Relaxed point defects in ZrWC2 (R-3m)

Each is one defect in a periodic cell, named by the atoms that it adds and removes. Nearby atoms may have rearranged, and its site needn't be the most stable one. Unless it was free, the lattice is the bulk crystal's, which may come from another functional.

Cu in place of one Zr atom (C30CuW15Zr14), relaxed in r2SCAN:
60
Lattice="-4.7807 8.2805 0 7.9679 -0.9201 -5.2232 -7.9679 -0.9201 -5.2232" pbc="T T T"
Zr -3.209 3.715 -10.389
C -3.184 1.833 -9.056
C -1.607 4.614 -9.055
C -1.571 -0.914 -9.019
C 1.562 -0.941 -9.028
C -0.015 1.828 -9.047
C -4.786 4.629 -9.019
W -6.314 5.504 -7.85
W -0.101 5.482 -7.876
W -3.235 5.628 -7.869
W -0.075 -0.056 -7.85
W -3.245 0.087 -7.823
W -4.818 2.659 -7.796
W -1.578 2.729 -7.816
C -4.8 0.919 -6.587
C -1.604 0.917 -6.609
C 1.608 0.93 -6.63
C -6.381 3.662 -6.609
C -3.193 3.665 -6.633
C 0.005 3.685 -6.619
C -7.985 6.432 -6.631
C -4.783 6.445 -6.609
C -1.585 6.453 -6.623
Zr -4.854 -0.92 -5.272
Zr -1.6 4.607 -5.259
Zr 1.626 4.661 -5.263
Zr 1.62 -0.906 -5.222
Zr -6.407 1.779 -5.183
Zr -3.181 1.833 -5.188
Zr 0.009 1.858 -5.215
Zr 3.194 1.859 -5.216
Zr -7.975 4.581 -5.231
Zr -4.79 4.582 -5.232
Zr -6.4 7.346 -5.224
Zr 0.073 7.36 -5.175
C 0.02 5.522 -3.859
C -3.195 -0.012 -3.823
C 0.002 -0.005 -3.837
C 3.204 0.008 -3.815
C -4.785 2.755 -3.827
C -1.588 2.775 -3.813
C 1.6 2.778 -3.838
C -6.389 5.51 -3.817
C -3.177 5.524 -3.837
W 0.037 3.782 -2.65
W -1.546 0.813 -2.577
W 1.533 0.936 -2.596
W -4.68 0.958 -2.571
W -6.374 3.68 -2.612
W -3.203 3.711 -2.63
W -1.535 6.353 -2.623
W -4.706 6.497 -2.597
C -3.174 1.827 -1.392
C 0.006 1.811 -1.428
C -4.766 4.612 -1.4
C -1.597 4.607 -1.39
C -6.343 7.381 -1.419
C -3.21 7.355 -1.427
Zr -1.571 2.725 -0.058
Cu 0 0 0

Cu in place of one W atom (C30CuW14Zr15), relaxed in r2SCAN:
60
Lattice="-4.7807 8.2805 0 7.9679 -0.9201 -5.2232 -7.9679 -0.9201 -5.2232" pbc="T T T"
Zr -1.607 0.909 -10.426
C -1.584 -0.931 -9.051
C -0.008 1.841 -9.051
C -4.778 4.608 -9.076
C -1.602 4.588 -9.06
C 1.582 -0.921 -9.043
C -3.189 1.852 -9.04
W -1.592 2.805 -7.877
W 0.002 -0.054 -7.844
W -3.189 -0.045 -7.792
W 3.195 0.039 -7.808
W -4.783 2.814 -7.826
W 1.568 2.775 -7.837
W -6.314 5.535 -7.839
W -3.248 5.506 -7.831
C -4.773 0.919 -6.619
C -1.592 0.908 -6.629
C 1.596 0.911 -6.616
C -6.363 3.681 -6.626
C -3.196 3.692 -6.619
C 0.006 3.688 -6.631
C -4.784 6.433 -6.594
C -1.6 6.445 -6.629
C -7.96 6.453 -6.609
Zr 0.004 1.859 -5.269
Zr -7.99 4.59 -5.306
Zr -1.567 4.592 -5.262
Zr 1.612 4.608 -5.258
Zr 4.754 -0.912 -5.184
Zr -6.374 1.84 -5.223
Zr 3.184 1.821 -5.178
Zr -3.174 1.852 -5.244
Zr -4.775 4.611 -5.153
Zr -6.356 7.354 -5.167
Zr -3.205 7.353 -5.188
Zr -9.54 7.371 -5.14
C -1.582 2.766 -3.858
C -3.181 0.022 -3.814
C 3.181 -0.007 -3.816
C -0.001 0.069 -3.802
C -4.781 2.745 -3.823
C 1.591 2.769 -3.831
C -6.424 5.493 -3.808
C -3.132 5.498 -3.802
C 0.006 5.516 -3.817
W 1.619 0.905 -2.609
W -1.616 0.955 -2.626
W -3.165 3.645 -2.597
W -0.008 3.641 -2.639
W -7.931 6.417 -2.599
Cu -4.781 6.44 -2.612
W -1.63 6.464 -2.624
C -3.199 1.834 -1.365
C 0 1.856 -1.4
C -4.78 4.531 -1.421
C -1.6 4.579 -1.409
C -6.43 7.383 -1.421
C -3.137 7.388 -1.415
Zr -0.005 -0.011 -0.07
Zr -3.206 5.527 -0.057

Cu in place of one C atom (C29CuW15Zr15), relaxed in r2SCAN:
60
Lattice="-4.7807 8.2805 0 7.9679 -0.9201 -5.2232 -7.9679 -0.9201 -5.2232" pbc="T T T"
Zr -4.785 6.442 -10.301
C -3.183 1.839 -9.064
C 0.002 1.885 -9.082
C -1.558 4.583 -9.093
C -1.606 -0.913 -9.035
C 1.608 -0.916 -9.034
C -4.772 4.587 -9.02
W -3.138 0.005 -7.859
W 3.136 0.017 -7.851
W 0.006 0.231 -7.91
W -6.588 5.422 -7.903
W -2.986 5.406 -7.912
W -1.655 2.743 -7.835
W -4.755 2.752 -7.848
W -0.004 5.521 -7.834
Cu -4.775 6.442 -6.709
C -4.778 0.928 -6.643
C -1.596 0.922 -6.613
C 1.601 0.924 -6.603
C -6.381 3.686 -6.626
C -3.184 3.685 -6.612
C -0.001 3.676 -6.634
C -7.966 6.431 -6.615
C -1.597 6.435 -6.616
Zr -4.788 -0.913 -5.287
Zr 4.788 -0.921 -5.266
Zr -6.377 1.831 -5.269
Zr -3.183 1.84 -5.213
Zr -0.001 1.829 -5.241
Zr 3.187 1.848 -5.197
Zr -7.952 4.608 -5.194
Zr -1.604 4.601 -5.22
Zr 1.598 4.598 -5.235
Zr -1.663 -0.876 -5.114
Zr 1.668 -0.878 -5.094
Zr -4.781 4.508 -5.121
C -0.039 5.496 -3.889
C -3.206 0.008 -3.801
C -0.002 0.012 -3.842
C 3.206 0.012 -3.79
C -4.786 2.729 -3.827
C -1.589 2.756 -3.81
C 1.587 2.759 -3.817
C -6.362 5.529 -3.802
C -3.19 5.513 -3.806
W -1.524 0.885 -2.601
W 1.509 0.924 -2.603
W -6.313 3.671 -2.601
W -3.218 3.686 -2.61
W -0.001 3.701 -2.627
W -1.565 6.381 -2.616
W -4.79 6.501 -2.6
C -3.196 1.842 -1.414
C -0.005 1.822 -1.383
C -4.782 4.603 -1.391
C -1.59 4.598 -1.399
C -6.352 7.366 -1.383
C -3.208 7.37 -1.399
Zr -1.596 2.761 -0.034
Zr -3.189 5.514 -0.032
